Relaxed structures from a DFT study of the B20 CoSi(001) / 4 atomic planes of bcc Ta(110) / B20 CoSi(001) junction

They can include metastable forms and reference structures, such as a clean host or a free molecule. Learned potentials proposed many of the starting structures, and made any amorphous part.

The stack (Co99Si99Ta48), relaxed in r2SCAN under constraints:
246
Lattice="9.6487 0 0 0 9.8377 0 0 0 44" pbc="T T F"
Co 8.28 0.739 6.5
Co 2.491 2.706 6.5
Co 6.35 4.674 6.5
Co 0.561 6.641 6.5
Co 4.421 8.609 6.5
Si 4.2 1.167 6.55
Si 8.06 3.135 6.55
Si 2.27 5.102 6.55
Si 6.13 7.07 6.55
Si 0.341 9.037 6.55
Co 2.33 0.159 7.418
Si 0.579 1.783 7.374
Co 6.19 2.127 7.418
Si 4.439 3.75 7.374
Co 0.4 4.094 7.418
Si 8.298 5.718 7.374
Co 4.26 6.062 7.418
Si 2.509 7.685 7.374
Co 8.119 8.029 7.418
Si 6.368 9.653 7.374
Co 3.861 1.965 8.701
Co 7.72 3.932 8.701
Co 1.931 5.9 8.701
Co 5.79 7.867 8.701
Co 0.001 9.835 8.701
Si 7.94 1.536 8.751
Si 2.151 3.503 8.751
Si 6.011 5.471 8.751
Si 0.221 7.438 8.751
Si 4.081 9.406 8.751
Co 5.951 0.577 9.619
Si 1.913 0.92 9.576
Co 0.162 2.544 9.619
Si 5.772 2.888 9.576
Co 4.021 4.512 9.619
Si 9.632 4.855 9.576
Co 7.881 6.479 9.619
Si 3.842 6.823 9.576
Co 2.091 8.447 9.619
Si 7.702 8.791 9.576
Co 8.284 0.751 10.91
Si 4.201 1.182 10.946
Co 2.485 2.715 10.917
Co 6.348 4.675 10.914
Co 0.555 6.638 10.911
Co 4.411 8.605 10.899
Si 8.063 3.147 10.968
Si 2.264 5.1 10.963
Si 6.124 7.056 10.951
Si 0.337 9.041 10.953
Si 6.376 9.647 11.748
Co 2.322 0.172 11.797
Si 0.574 1.797 11.789
Co 6.201 2.14 11.818
Si 4.442 3.758 11.787
Co 0.4 4.092 11.838
Si 8.299 5.715 11.79
Co 4.261 6.042 11.826
Si 2.499 7.675 11.774
Co 8.127 8.024 11.799
Co 0.01 0.015 13.1
Co 3.875 2.001 13.091
Co 7.731 3.956 13.131
Co 1.916 5.899 13.109
Co 5.804 7.858 13.069
Si 4.066 9.407 13.096
Si 7.958 1.569 13.197
Si 2.145 3.529 13.209
Si 6 5.453 13.215
Si 0.208 7.436 13.189
Co 5.964 0.577 13.917
Si 1.921 0.933 13.942
Si 7.721 8.824 13.919
Si 5.815 2.891 14.006
Si 9.645 4.864 14.027
Co 7.883 6.486 14.024
Si 3.805 6.773 13.967
Co 2.044 8.46 13.993
Co 0.154 2.567 14.078
Co 4.007 4.505 14.103
Co 4.363 8.54 15.143
Co 8.337 0.719 15.346
Si 4.279 1.174 15.302
Co 2.535 2.668 15.336
Co 6.35 4.611 15.425
Co 0.542 6.632 15.391
Si 6.088 7.025 15.414
Si 0.371 9.026 15.594
Si 8.106 3.103 15.707
Si 2.343 5.041 15.698
Si 6.197 9.471 15.953
Co 2.511 0.141 16.078
Si 2.476 7.709 16.124
Co 7.969 8.078 16.099
Si 0.71 1.643 16.152
Co 6.253 1.922 16.196
Si 4.486 3.558 16.229
Si 8.258 5.751 16.182
Co 0.408 4.089 16.272
Co 4.259 6.123 16.262
Ta 4.112 1.49 18.044
Ta 1.759 6.289 18.139
Ta 6.565 6.456 18.123
Ta 4.196 8.162 18.072
Ta 8.83 1.726 18.193
Ta 1.796 3.127 18.199
Ta 6.462 3.267 18.237
Ta 9.017 7.961 18.206
Ta 1.598 9.776 18.262
Ta 6.652 9.798 18.336
Ta 8.96 4.754 18.425
Ta 4.13 4.856 18.393
Ta 4.128 3.114 20.548
Ta 6.551 4.832 20.547
Ta 4.146 6.518 20.53
Ta 1.731 8.079 20.49
Ta 6.549 8.101 20.492
Ta 4.112 9.76 20.456
Ta 8.977 9.781 20.499
Ta 1.715 1.568 20.602
Ta 6.546 1.579 20.586
Ta 1.728 4.788 20.551
Ta 8.977 6.461 20.58
Ta 8.967 3.145 20.653
Ta 8.974 8.205 22.725
Ta 8.97 4.749 22.842
Ta 4.111 4.779 22.784
Ta 1.725 6.445 22.75
Ta 6.537 6.452 22.788
Ta 4.112 8.173 22.771
Ta 1.722 9.802 22.849
Ta 6.564 9.769 22.764
Ta 4.167 1.516 22.881
Ta 6.528 3.218 22.874
Ta 8.973 1.574 23.001
Ta 1.754 3.141 22.978
Ta 8.895 6.585 24.832
Ta 4.131 6.43 24.935
Ta 1.73 7.984 24.986
Ta 6.453 8.15 25.015
Ta 6.683 1.565 25.099
Ta 4.055 3.139 25.148
Ta 1.641 4.938 25.192
Ta 6.546 4.929 25.236
Ta 9.072 9.629 25.241
Ta 4.074 9.727 25.26
Ta 1.709 1.494 25.495
Ta 9.013 3.246 25.483
Co 3.724 5.057 27.004
Si 9.288 5.457 27.04
Co 7.574 7.11 26.995
Co 1.704 9.243 27.034
Co 5.508 1.218 27.148
Si 3.432 7.667 27.051
Si 7.263 9.571 27.081
Si 5.528 3.517 27.181
Si 1.715 3.904 27.519
Si 5.586 6.225 27.6
Si 9.512 8.132 27.593
Si 7.613 2.261 27.664
Si 3.503 0.425 27.818
Co 9.278 0.68 27.797
Co 1.609 6.475 27.782
Co 3.552 2.647 27.948
Co 7.431 4.541 27.891
Co 5.405 8.523 27.862
Co 8.918 6.42 29.127
Si 1.348 0.155 29.19
Co 6.955 0.53 29.189
Co 1.171 2.506 29.193
Si 9.147 3.991 29.226
Co 5.06 4.487 29.187
Si 3.309 5.961 29.182
Si 7.182 7.95 29.192
Co 3.075 8.387 29.176
Si 5.251 2.071 29.298
Si 8.886 1.457 29.977
Si 3.069 3.436 30.028
Si 6.955 5.395 30.012
Si 1.151 7.348 29.971
Si 4.997 9.316 30.014
Co 3.241 1.115 30.103
Co 7.133 3.068 30.1
Co 1.322 5.035 30.088
Co 5.171 7.001 30.06
Co 9.031 8.977 30.066
Co 1.721 9.129 31.342
Co 5.591 1.25 31.386
Si 1.507 1.689 31.422
Co 9.456 3.223 31.383
Si 5.377 3.667 31.419
Co 3.662 5.203 31.37
Si 9.235 5.626 31.403
Co 7.526 7.161 31.352
Si 3.434 7.589 31.4
Si 7.304 9.553 31.41
Si 3.675 0.334 32.237
Si 7.546 2.306 32.236
Si 1.754 4.281 32.236
Si 5.61 6.246 32.223
Si 9.472 8.209 32.218
Co 9.291 0.68 32.273
Co 3.505 2.655 32.279
Co 7.366 4.625 32.271
Co 1.57 6.59 32.27
Co 5.431 8.551 32.27
Si 1.396 0.091 33.612
Co 6.965 0.519 33.562
Si 5.256 2.058 33.612
Co 1.176 2.487 33.562
Si 9.115 4.026 33.612
Co 5.035 4.454 33.562
Si 3.326 5.993 33.612
Co 8.895 6.422 33.562
Si 7.185 7.961 33.612
Co 3.105 8.389 33.562
Si 8.876 1.443 34.436
Si 3.087 3.41 34.436
Si 6.947 5.378 34.436
Si 1.158 7.345 34.436
Si 5.017 9.313 34.436
Co 3.266 1.099 34.48
Co 7.125 3.066 34.48
Co 1.336 5.034 34.48
Co 5.196 7.001 34.48
Co 9.055 8.969 34.48
Co 5.595 1.261 35.763
Si 1.515 1.69 35.813
Co 9.455 3.228 35.763
Si 5.375 3.657 35.813
Co 3.665 5.196 35.763
Si 9.234 5.625 35.813
Co 7.525 7.164 35.763
Si 3.445 7.592 35.813
Co 1.736 9.131 35.763
Si 7.304 9.56 35.813
Si 3.684 0.338 36.638
Si 7.543 2.305 36.638
Si 1.754 4.273 36.638
Si 5.613 6.24 36.638
Si 9.473 8.208 36.638
Co 9.294 0.681 36.681
Co 3.505 2.649 36.681
Co 7.364 4.616 36.681
Co 1.575 6.584 36.681
Co 5.435 8.552 36.681

The stack (Co98Si98Ta48), relaxed in r2SCAN under constraints:
244
Lattice="9.6487 0 0 0 9.8377 0 0 0 44" pbc="T T F"
Co 8.28 0.739 6.5
Co 2.491 2.706 6.5
Co 6.35 4.674 6.5
Co 0.561 6.641 6.5
Co 4.421 8.609 6.5
Si 4.2 1.167 6.55
Si 8.06 3.135 6.55
Si 2.27 5.102 6.55
Si 6.13 7.07 6.55
Si 0.341 9.037 6.55
Co 2.33 0.159 7.418
Si 0.579 1.783 7.374
Co 6.19 2.127 7.418
Si 4.439 3.75 7.374
Co 0.4 4.094 7.418
Si 8.298 5.718 7.374
Co 4.26 6.062 7.418
Si 2.509 7.685 7.374
Co 8.119 8.029 7.418
Si 6.368 9.653 7.374
Co 3.861 1.965 8.701
Co 7.72 3.932 8.701
Co 1.931 5.9 8.701
Co 5.79 7.867 8.701
Co 0.001 9.835 8.701
Si 7.94 1.536 8.751
Si 2.151 3.503 8.751
Si 6.011 5.471 8.751
Si 0.221 7.438 8.751
Si 4.081 9.406 8.751
Co 5.951 0.577 9.619
Si 1.913 0.92 9.576
Co 0.162 2.544 9.619
Si 5.772 2.888 9.576
Co 4.021 4.512 9.619
Si 9.632 4.855 9.576
Co 7.881 6.479 9.619
Si 3.842 6.823 9.576
Co 2.091 8.447 9.619
Si 7.702 8.791 9.576
Co 8.284 0.743 10.912
Co 2.488 2.712 10.912
Co 6.348 4.677 10.912
Co 0.551 6.641 10.907
Co 4.422 8.608 10.903
Si 4.206 1.178 10.95
Si 8.06 3.138 10.966
Si 2.267 5.103 10.957
Si 6.128 7.066 10.96
Si 0.336 9.043 10.96
Co 2.334 0.17 11.797
Si 0.574 1.788 11.786
Co 6.205 2.13 11.821
Si 4.446 3.756 11.782
Co 0.402 4.092 11.82
Si 8.29 5.716 11.777
Co 4.263 6.054 11.819
Si 2.508 7.681 11.763
Co 8.111 8.033 11.812
Si 6.38 9.653 11.77
Co 9.645 0.012 13.117
Co 3.886 1.989 13.091
Co 7.72 3.949 13.12
Co 1.925 5.912 13.095
Co 5.802 7.884 13.105
Si 4.086 9.41 13.141
Si 7.938 1.543 13.23
Si 2.15 3.518 13.189
Si 5.997 5.48 13.204
Si 0.192 7.452 13.158
Si 1.929 0.937 13.927
Co 2.064 8.463 13.944
Co 5.994 0.533 13.971
Co 0.156 2.559 14.047
Si 5.813 2.879 13.986
Si 9.623 4.872 13.958
Co 7.837 6.526 14.015
Si 3.839 6.818 13.956
Si 7.696 8.808 14.007
Co 4.012 4.516 14.053
Co 4.414 8.557 15.245
Si 4.328 1.067 15.348
Co 2.529 2.655 15.328
Co 0.523 6.631 15.284
Co 8.297 0.645 15.414
Co 6.359 4.676 15.375
Si 0.333 8.974 15.513
Si 8.065 3.129 15.596
Si 2.307 5.04 15.563
Si 6.229 7.328 15.583
Co 2.456 0.114 16.039
Si 2.43 7.669 16.011
Si 0.665 1.631 16.097
Co 6.228 1.955 16.105
Si 4.49 3.573 16.118
Si 8.267 5.805 16.097
Co 0.375 4.097 16.171
Co 4.232 6.111 16.172
Ta 8.572 7.966 17.698
Ta 6.196 9.718 17.659
Ta 3.816 1.509 17.912
Ta 1.364 6.266 17.926
Ta 8.495 1.562 17.962
Ta 6.261 6.29 17.968
Ta 3.875 8.055 18.039
Ta 6.182 3.206 18.149
Ta 1.234 9.659 18.085
Ta 1.433 3.057 18.19
Ta 8.642 4.627 18.285
Ta 3.76 4.762 18.25
Ta 6.173 8.086 20.173
Ta 8.6 9.66 20.185
Ta 6.192 1.433 20.302
Ta 8.595 6.443 20.29
Ta 1.381 7.998 20.29
Ta 3.742 9.702 20.28
Ta 3.779 3.038 20.407
Ta 1.341 4.746 20.398
Ta 6.206 4.759 20.399
Ta 3.81 6.432 20.38
Ta 1.335 1.45 20.452
Ta 8.592 3.035 20.482
Ta 8.6 8.129 22.467
Ta 6.21 9.697 22.521
Ta 3.745 4.704 22.609
Ta 8.597 4.686 22.646
Ta 1.347 6.381 22.56
Ta 6.19 6.399 22.579
Ta 3.763 8.1 22.579
Ta 3.803 1.44 22.696
Ta 6.164 3.136 22.675
Ta 1.358 9.713 22.665
Ta 8.597 1.484 22.789
Ta 1.371 3.056 22.809
Ta 8.527 6.519 24.616
Ta 3.775 6.365 24.746
Ta 1.36 7.906 24.795
Ta 6.1 8.088 24.795
Ta 6.321 1.494 24.894
Ta 3.689 3.065 24.958
Ta 1.272 4.872 25.001
Ta 6.184 4.858 25.041
Ta 8.703 9.551 25.027
Ta 3.71 9.657 25.063
Ta 1.338 1.416 25.303
Ta 8.639 3.176 25.283
Co 3.359 4.987 26.809
Si 8.916 5.393 26.833
Co 7.202 7.041 26.786
Co 1.336 9.171 26.839
Co 5.141 1.149 26.946
Si 3.062 7.596 26.856
Si 6.895 9.501 26.874
Si 5.163 3.447 26.985
Si 1.351 3.845 27.332
Si 5.221 6.154 27.408
Si 9.141 8.061 27.386
Si 7.246 2.19 27.46
Si 3.137 0.354 27.619
Co 8.909 0.607 27.593
Co 1.242 6.402 27.588
Co 7.066 4.47 27.691
Co 5.039 8.452 27.659
Co 3.186 2.577 27.751
Co 8.55 6.352 28.924
Si 0.981 0.087 28.988
Co 6.589 0.459 28.985
Co 0.804 2.437 28.994
Si 8.78 3.923 29.025
Co 4.694 4.417 28.988
Si 2.943 5.892 28.985
Si 6.816 7.881 28.988
Co 2.708 8.318 28.978
Si 4.885 1.999 29.098
Si 8.519 1.387 29.774
Si 2.703 3.366 29.83
Si 6.589 5.325 29.811
Si 0.783 7.279 29.771
Si 4.632 9.246 29.812
Co 2.873 1.045 29.903
Co 6.766 2.998 29.9
Co 0.955 4.965 29.889
Co 4.805 6.932 29.86
Co 8.663 8.908 29.865
Co 1.355 9.059 31.141
Co 5.225 1.179 31.185
Si 1.141 1.619 31.221
Co 9.089 3.153 31.181
Si 5.011 3.596 31.219
Co 3.296 5.133 31.17
Si 8.869 5.557 31.202
Co 7.16 7.091 31.15
Si 3.068 7.52 31.2
Si 6.938 9.483 31.209
Si 3.308 0.264 32.035
Si 7.18 2.236 32.035
Si 1.387 4.211 32.035
Si 5.244 6.176 32.021
Si 9.105 8.139 32.016
Co 8.925 0.61 32.072
Co 3.139 2.585 32.079
Co 7 4.555 32.071
Co 1.204 6.521 32.069
Co 5.065 8.481 32.069
Si 1.03 0.021 33.411
Co 6.598 0.45 33.361
Si 4.889 1.989 33.411
Co 0.809 2.417 33.361
Si 8.749 3.956 33.411
Co 4.669 4.385 33.361
Si 2.959 5.924 33.411
Co 8.528 6.352 33.361
Si 6.819 7.891 33.411
Co 2.739 8.32 33.361
Si 8.51 1.373 34.235
Si 2.721 3.341 34.235
Si 6.58 5.308 34.235
Si 0.791 7.276 34.235
Si 4.651 9.243 34.235
Co 2.9 1.029 34.279
Co 6.759 2.997 34.279
Co 0.97 4.964 34.279
Co 4.829 6.932 34.279
Co 8.689 8.9 34.279
Co 5.229 1.191 35.562
Si 1.149 1.62 35.612
Co 9.088 3.159 35.562
Si 5.008 3.588 35.612
Co 3.299 5.126 35.562
Si 8.868 5.555 35.612
Co 7.159 7.094 35.562
Si 3.079 7.523 35.612
Co 1.369 9.062 35.562
Si 6.938 9.49 35.612
Si 3.317 0.268 36.436
Si 7.177 2.236 36.436
Si 1.387 4.203 36.436
Si 5.247 6.171 36.436
Si 9.106 8.138 36.436
Co 8.928 0.612 36.48
Co 3.138 2.579 36.48
Co 6.998 4.547 36.48
Co 1.209 6.515 36.48
Co 5.068 8.482 36.48

The stack (Co100Si100Ta48, net moment 1 μB), relaxed in r2SCAN under constraints:
248
Lattice="9.6487 0 0 0 9.8377 0 0 0 44" pbc="T T F"
Co 8.28 0.739 6.5
Co 2.491 2.706 6.5
Co 6.35 4.674 6.5
Co 0.561 6.641 6.5
Co 4.421 8.609 6.5
Si 4.2 1.167 6.55
Si 8.06 3.135 6.55
Si 2.27 5.102 6.55
Si 6.13 7.07 6.55
Si 0.341 9.037 6.55
Co 2.33 0.159 7.418
Si 0.579 1.783 7.374
Co 6.19 2.127 7.418
Si 4.439 3.75 7.374
Co 0.4 4.094 7.418
Si 8.298 5.718 7.374
Co 4.26 6.062 7.418
Si 2.509 7.685 7.374
Co 8.119 8.029 7.418
Si 6.368 9.653 7.374
Co 3.861 1.965 8.701
Co 7.72 3.932 8.701
Co 1.931 5.9 8.701
Co 5.79 7.867 8.701
Co 0.001 9.835 8.701
Si 7.94 1.536 8.751
Si 2.151 3.503 8.751
Si 6.011 5.471 8.751
Si 0.221 7.438 8.751
Si 4.081 9.406 8.751
Co 5.951 0.577 9.619
Si 1.913 0.92 9.576
Co 0.162 2.544 9.619
Si 5.772 2.888 9.576
Co 4.021 4.512 9.619
Si 9.632 4.855 9.576
Co 7.881 6.479 9.619
Si 3.842 6.823 9.576
Co 2.091 8.447 9.619
Si 7.702 8.791 9.576
Co 8.284 0.745 10.91
Co 2.487 2.708 10.917
Co 6.354 4.67 10.916
Co 0.555 6.631 10.915
Co 4.411 8.602 10.903
Si 4.203 1.174 10.959
Si 8.066 3.141 10.982
Si 2.267 5.094 10.97
Si 6.128 7.051 10.96
Si 0.34 9.034 10.961
Co 2.319 0.161 11.813
Si 0.576 1.792 11.788
Co 6.199 2.136 11.823
Si 4.447 3.755 11.79
Si 8.301 5.71 11.797
Co 4.266 6.035 11.832
Si 2.499 7.667 11.777
Co 8.138 8.022 11.812
Si 6.379 9.642 11.754
Co 0.405 4.082 11.851
Co 0.013 0.031 13.117
Co 3.878 2.003 13.098
Co 7.733 3.952 13.14
Co 1.923 5.893 13.118
Co 5.806 7.852 13.073
Si 4.07 9.399 13.104
Si 7.949 1.566 13.196
Si 2.152 3.527 13.214
Si 6.003 5.449 13.226
Si 0.209 7.426 13.202
Co 5.968 0.568 13.926
Si 7.714 8.812 13.934
Si 1.932 0.926 13.954
Si 5.821 2.886 14.017
Si 9.646 4.859 14.036
Co 7.885 6.478 14.039
Si 3.81 6.773 13.969
Co 2.04 8.455 14.004
Co 0.143 2.547 14.094
Co 4.015 4.503 14.12
Co 4.364 8.531 15.151
Co 8.346 0.712 15.341
Si 4.285 1.173 15.302
Co 2.537 2.664 15.331
Co 6.348 4.604 15.448
Co 0.556 6.623 15.401
Si 6.095 7.027 15.431
Si 0.38 9.015 15.629
Si 8.109 3.097 15.733
Si 2.351 5.034 15.71
Si 6.185 9.468 15.982
Co 2.525 0.143 16.087
Si 2.482 7.708 16.148
Co 7.972 8.079 16.114
Si 0.726 1.629 16.167
Co 6.258 1.916 16.198
Si 8.268 5.752 16.199
Si 4.481 3.544 16.254
Co 0.419 4.074 16.267
Co 4.275 6.106 16.269
Ta 4.162 1.457 18.06
Ta 4.231 8.137 18.073
Ta 8.862 1.703 18.21
Ta 1.845 3.114 18.176
Ta 6.493 3.248 18.244
Ta 1.782 6.271 18.16
Ta 6.595 6.451 18.153
Ta 9.046 7.939 18.215
Ta 1.64 9.717 18.272
Ta 8.982 4.74 18.434
Ta 4.169 4.853 18.41
Ta 6.7 9.752 18.361
Ta 1.754 1.533 20.545
Ta 4.164 3.114 20.534
Ta 1.764 8.029 20.543
Ta 4.165 9.698 20.463
Ta 9.011 9.713 20.522
Ta 6.585 1.533 20.577
Ta 8.992 3.132 20.623
Ta 1.748 4.795 20.556
Ta 6.592 4.836 20.568
Ta 4.178 6.497 20.572
Ta 9.003 6.468 20.628
Ta 6.591 8.057 20.558
Ta 4.171 1.452 22.757
Ta 1.769 3.185 22.847
Ta 4.179 4.806 22.778
Ta 1.734 9.737 22.777
Ta 6.58 9.707 22.813
Ta 8.994 1.475 22.86
Ta 6.577 3.149 22.856
Ta 9.008 4.851 22.862
Ta 1.767 6.432 22.882
Ta 6.578 6.402 22.874
Ta 4.164 8.094 22.878
Ta 8.979 8.082 22.92
Ta 4.146 3.071 24.94
Ta 8.995 3.194 25.039
Ta 1.829 8.168 25.019
Ta 1.682 1.608 25.119
Ta 6.451 8.069 25.111
Ta 4.04 0.04 25.244
Ta 6.629 1.453 25.167
Ta 6.604 4.615 25.248
Ta 4.196 6.266 25.178
Ta 1.768 4.792 25.32
Ta 9.05 6.536 25.316
Ta 8.971 9.672 25.308
Co 5.312 2.442 27.105
Co 1.49 0.183 27.159
Si 9.416 1.805 27.162
Si 3.559 4.088 27.19
Co 9.157 4.48 27.157
Si 5.645 9.788 27.213
Si 7.387 6.01 27.279
Co 3.26 6.413 27.318
Co 7.383 8.296 27.293
Si 1.458 7.744 27.397
Si 3.349 1.395 27.612
Si 7.295 3.301 27.684
Si 5.305 7.291 27.782
Co 1.583 2.956 27.943
Co 5.479 4.985 28.05
Si 1.401 5.267 28.037
Co 3.579 8.883 28.043
Co 7.441 1.005 28.054
Si 9.224 9.186 28.068
Co 9.279 6.842 28.268
Co 3.933 3.071 29.269
Co 0.119 1.139 29.369
Si 5.658 1.566 29.353
Si 9.514 3.508 29.366
Co 7.772 5.001 29.36
Si 3.726 5.489 29.428
Co 5.874 8.98 29.361
Si 1.834 9.419 29.426
Co 2.007 7.023 29.482
Si 7.562 7.45 29.497
Si 7.833 0.207 30.226
Si 2.053 2.156 30.164
Si 5.884 4.096 30.183
Si 3.975 8.064 30.223
Co 3.824 0.542 30.266
Co 7.661 2.508 30.277
Co 1.864 4.451 30.279
Si 0.104 6.069 30.31
Co 5.726 6.415 30.301
Co 9.596 8.412 30.339
Co 5.305 2.348 31.548
Co 1.471 0.394 31.567
Si 9.403 1.914 31.614
Si 3.609 3.873 31.6
Co 9.175 4.288 31.571
Si 7.461 5.83 31.634
Co 3.403 6.274 31.588
Co 7.236 8.26 31.589
Si 5.535 9.797 31.619
Si 1.688 7.829 31.655
Si 3.371 1.304 32.427
Si 7.222 3.26 32.426
Si 1.447 5.221 32.442
Si 5.297 7.196 32.447
Co 7.406 0.955 32.486
Co 1.625 2.92 32.485
Co 5.472 4.873 32.483
Co 9.332 6.845 32.504
Co 3.557 8.832 32.495
Si 9.156 9.173 32.46
Co 0.09 1.111 33.784
Si 5.659 1.54 33.834
Co 3.949 3.078 33.784
Si 9.518 3.507 33.834
Co 7.809 5.046 33.784
Si 3.729 5.475 33.834
Co 2.02 7.013 33.784
Si 7.588 7.442 33.834
Co 5.879 8.981 33.784
Si 1.799 9.41 33.834
Si 7.827 0.187 34.659
Co 3.789 0.531 34.702
Si 2.038 2.155 34.659
Co 7.648 2.499 34.702
Si 5.897 4.123 34.659
Co 1.859 4.466 34.702
Si 0.108 6.09 34.659
Co 5.719 6.434 34.702
Si 3.968 8.058 34.659
Co 9.578 8.402 34.702
Co 1.46 0.369 35.985
Si 9.399 1.908 36.035
Co 5.319 2.337 35.985
Si 3.61 3.876 36.035
Co 9.179 4.304 35.985
Si 7.469 5.843 36.035
Co 3.389 6.272 35.985
Si 1.68 7.811 36.035
Co 7.249 8.239 35.985
Si 5.54 9.778 36.035
Co 7.409 0.949 36.903
Si 3.371 1.293 36.86
Co 1.62 2.916 36.903
Si 7.231 3.26 36.86
Co 5.48 4.884 36.903
Si 1.442 5.228 36.86
Co 9.339 6.851 36.903
Si 5.301 7.195 36.86
Co 3.55 8.819 36.903
Si 9.16 9.163 36.86

One of the parted halves (Co50Si50Ta48), relaxed in r2SCAN with the first 40 atoms held:
148
Lattice="9.6487 0 0 0 9.8377 0 0 0 44" pbc="T T F"
Co 8.28 0.739 6.5
Co 2.491 2.706 6.5
Co 6.35 4.674 6.5
Co 0.561 6.641 6.5
Co 4.421 8.609 6.5
Si 4.2 1.167 6.55
Si 8.06 3.135 6.55
Si 2.27 5.102 6.55
Si 6.13 7.07 6.55
Si 0.341 9.037 6.55
Co 2.33 0.159 7.418
Si 0.579 1.783 7.374
Co 6.19 2.127 7.418
Si 4.439 3.75 7.374
Co 0.4 4.094 7.418
Si 8.298 5.718 7.374
Co 4.26 6.062 7.418
Si 2.509 7.685 7.374
Co 8.119 8.029 7.418
Si 6.368 9.653 7.374
Co 3.861 1.965 8.701
Co 7.72 3.932 8.701
Co 1.931 5.9 8.701
Co 5.79 7.867 8.701
Co 0.001 9.835 8.701
Si 7.94 1.536 8.751
Si 2.151 3.503 8.751
Si 6.011 5.471 8.751
Si 0.221 7.438 8.751
Si 4.081 9.406 8.751
Co 5.951 0.577 9.619
Si 1.913 0.92 9.576
Co 0.162 2.544 9.619
Si 5.772 2.888 9.576
Co 4.021 4.512 9.619
Si 9.632 4.855 9.576
Co 7.881 6.479 9.619
Si 3.842 6.823 9.576
Co 2.091 8.447 9.619
Si 7.702 8.791 9.576
Co 8.284 0.751 10.909
Si 4.201 1.182 10.946
Co 2.485 2.715 10.916
Co 6.348 4.675 10.915
Co 0.555 6.638 10.911
Co 4.412 8.604 10.899
Si 8.063 3.148 10.968
Si 2.265 5.101 10.963
Si 6.124 7.056 10.951
Si 0.337 9.041 10.953
Si 6.377 9.647 11.747
Co 2.322 0.171 11.796
Si 0.575 1.797 11.789
Co 6.201 2.141 11.818
Si 4.443 3.759 11.787
Co 0.4 4.093 11.837
Si 8.299 5.715 11.79
Co 4.261 6.042 11.827
Si 2.499 7.675 11.774
Co 8.128 8.023 11.799
Co 0.01 0.014 13.099
Co 3.876 2.001 13.089
Co 7.73 3.957 13.133
Co 1.917 5.9 13.109
Co 5.804 7.857 13.07
Si 4.066 9.405 13.096
Si 7.958 1.569 13.195
Si 2.146 3.53 13.207
Si 5.999 5.452 13.217
Si 0.208 7.436 13.19
Co 5.965 0.578 13.914
Si 1.921 0.933 13.938
Si 7.721 8.823 13.918
Si 5.815 2.894 14.006
Si 9.647 4.865 14.027
Co 7.883 6.487 14.026
Si 3.805 6.774 13.97
Co 2.045 8.459 13.994
Co 0.154 2.567 14.074
Co 4.007 4.505 14.103
Co 4.365 8.543 15.145
Co 8.337 0.717 15.342
Si 4.281 1.175 15.298
Co 2.536 2.666 15.332
Co 6.349 4.61 15.436
Co 0.544 6.632 15.393
Si 6.089 7.027 15.414
Si 0.372 9.023 15.592
Si 8.106 3.102 15.705
Si 2.347 5.039 15.705
Si 6.199 9.474 15.95
Co 2.514 0.144 16.078
Si 0.709 1.64 16.144
Si 2.477 7.708 16.129
Co 7.968 8.08 16.102
Co 6.253 1.921 16.196
Si 4.483 3.556 16.231
Si 8.26 5.753 16.182
Co 0.408 4.087 16.267
Co 4.26 6.132 16.263
Ta 4.133 1.472 18.045
Ta 1.762 6.284 18.147
Ta 6.571 6.46 18.137
Ta 4.2 8.154 18.08
Ta 8.835 1.719 18.184
Ta 1.822 3.128 18.171
Ta 6.467 3.261 18.238
Ta 9.014 7.958 18.208
Ta 1.599 9.762 18.254
Ta 6.664 9.783 18.337
Ta 8.958 4.752 18.419
Ta 4.143 4.858 18.39
Ta 1.737 1.545 20.545
Ta 4.135 3.129 20.527
Ta 1.729 4.805 20.538
Ta 4.149 6.516 20.542
Ta 1.737 8.054 20.512
Ta 6.559 8.076 20.507
Ta 4.132 9.728 20.456
Ta 8.979 9.744 20.496
Ta 6.542 1.557 20.565
Ta 8.965 3.133 20.6
Ta 6.558 4.844 20.551
Ta 8.979 6.47 20.593
Ta 4.153 1.525 22.838
Ta 4.142 4.816 22.835
Ta 4.138 8.113 22.834
Ta 8.973 8.098 22.848
Ta 1.733 9.733 22.812
Ta 6.561 9.721 22.834
Ta 8.975 1.527 22.87
Ta 1.748 3.17 22.853
Ta 6.549 3.176 22.862
Ta 8.968 4.817 22.854
Ta 1.739 6.467 22.855
Ta 6.542 6.462 22.861
Ta 1.745 1.523 25.038
Ta 6.558 1.529 25.044
Ta 4.142 3.204 25.05
Ta 4.139 6.435 25.044
Ta 8.972 3.178 25.066
Ta 1.732 4.821 25.07
Ta 6.558 4.806 25.073
Ta 8.97 6.467 25.054
Ta 1.737 8.114 25.054
Ta 6.543 8.098 25.051
Ta 4.151 9.732 25.053
Ta 8.976 9.715 25.067
